Relaxed structures: In0.8125Ga0.1875As/In0.1875Ga0.8125Sb on In0.75Al0.25As(001)

Each layer is strained to the substrate's lattice, and an alloy is one quasirandom cell.

Bulk In0.1875Ga0.8125Sb, strained in its (001) plane (In0.1875Ga0.8125Sb), relaxed in r2SCAN+rVV10:
{"group": "P2", "cell": {"a": 8.458, "b": 12.754, "c": 8.458, "beta": 90.0}, "sites": [["Ga", "1b", 0, 0.9384, 0.5], ["Ga", "1c", 0.5, 0.4368, 0], ["Ga", "1c", 0.5, 0.937, 0], ["Ga", "1d", 0.5, 0.437, 0.5], ["Ga", "1d", 0.5, 0.9375, 0.5], ["Ga", "2e", 0.2559, 0.1853, 0.7483], ["Ga", "2e", 0.256, 0.1853, 0.2517], ["Ga", "2e", 0.2569, 0.6896, 0.2527], ["Ga", "2e", 0.257, 0.6896, 0.7473], ["In", "1a", 0, 0.4379, 0], ["In", "1a", 0, 0.9372, 0], ["In", "1b", 0, 0.4377, 0.5], ["Sb", "2e", 0, 0.5763, 0.7498], ["Sb", "2e", 0, 0.0688, 0.7404], ["Sb", "2e", 0.2518, 0.815, 0.5], ["Sb", "2e", 0.2598, 0.3062, 0], ["Sb", "2e", 0.2614, 0.3078, 0.5], ["Sb", "2e", 0.262, 0.8079, 0], ["Sb", "2e", 0.5, 0.5601, 0.2517], ["Sb", "2e", 0.5, 0.0585, 0.2498]]}

A superlattice of the two layers (24 As, 25 Ga, 23 In and 24 Sb atoms), relaxed in r2SCAN:
96
Lattice="8.4584 0 0 0 8.4584 0 0 0 37.2156" pbc="T T T"
Ga 4.254 4.259 0.734
In 8.431 4.256 0.702
In 4.252 8.435 0.702
In 8.424 8.429 0.753
As 2.205 4.236 2.109
As 2.133 0 2.23
As 6.253 4.327 2.211
As 6.311 8.349 2.331
In 6.306 2.146 3.72
In 2.156 2.157 3.714
In 2.146 6.306 3.72
Ga 6.299 6.3 3.732
As 8.359 6.326 5.118
As 0.004 2.119 5.2
As 4.317 6.246 5.236
As 4.23 2.214 5.317
Ga 4.25 4.246 6.716
In 8.445 4.244 6.714
In 4.244 8.44 6.721
In 8.439 8.433 6.714
As 2.218 4.243 8.14
As 6.245 4.229 8.167
As 6.334 0.002 8.283
As 2.121 8.453 8.255
In 2.158 2.156 9.77
In 6.306 2.154 9.776
In 2.156 6.309 9.761
In 6.303 6.306 9.768
As 0.001 6.325 11.248
As 8.452 2.131 11.278
As 4.243 2.207 11.403
As 4.229 6.258 11.374
In 8.439 4.245 12.827
Ga 4.245 4.251 12.808
In 8.434 8.439 12.801
In 4.246 8.444 12.853
As 2.225 4.231 14.215
As 2.095 0.003 14.34
As 6.23 4.319 14.299
As 6.356 8.356 14.424
In 6.313 2.149 15.811
In 2.15 2.159 15.82
In 2.142 6.303 15.817
Ga 6.306 6.296 15.809
As 8.354 6.217 17.225
As 8.457 2.237 17.32
As 4.326 6.341 17.32
As 4.236 2.111 17.414
Ga 4.254 4.248 18.705
Ga 8.431 4.252 18.734
Ga 4.259 8.436 18.709
In 8.437 8.432 18.685
Sb 6.319 4.232 20.315
Sb 2.136 4.257 20.262
Sb 2.213 8.434 20.33
Sb 6.252 8.457 20.383
Ga 2.176 2.133 21.831
Ga 6.286 2.133 21.892
Ga 2.175 6.327 21.882
Ga 6.284 6.327 21.896
Sb 0.017 2.116 23.315
Sb 0.004 6.343 23.334
Sb 4.215 2.125 23.522
Sb 4.225 6.335 23.542
In 0.004 0.006 25.093
Ga 4.223 0.005 25.108
In 0.004 4.225 25.096
Ga 4.223 4.225 25.103
Sb 2.199 0.001 26.778
Sb 6.258 0.003 26.77
Sb 2.211 4.229 26.762
Sb 6.246 4.228 26.755
Ga 2.168 2.125 28.321
Ga 6.29 2.125 28.319
Ga 2.168 6.334 28.323
Ga 6.29 6.334 28.321
Sb 0.001 2.182 29.8
Sb 0.002 6.276 29.808
Sb 4.229 2.111 29.948
Sb 4.227 6.348 29.956
Ga 0.005 4.224 31.443
In 0.006 0.005 31.508
Ga 4.225 0.006 31.516
Ga 4.226 4.225 31.501
Sb 2.102 4.215 33.047
Sb 6.358 4.224 33.028
Sb 2.213 0.016 33.179
Sb 6.247 0.005 33.16
Ga 2.147 6.304 34.644
Ga 6.312 6.302 34.637
Ga 2.148 2.158 34.704
Ga 6.315 2.156 34.657
Sb 8.456 6.355 36.129
Sb 8.437 2.103 36.185
Sb 4.233 6.237 36.233
Sb 4.258 2.226 36.287
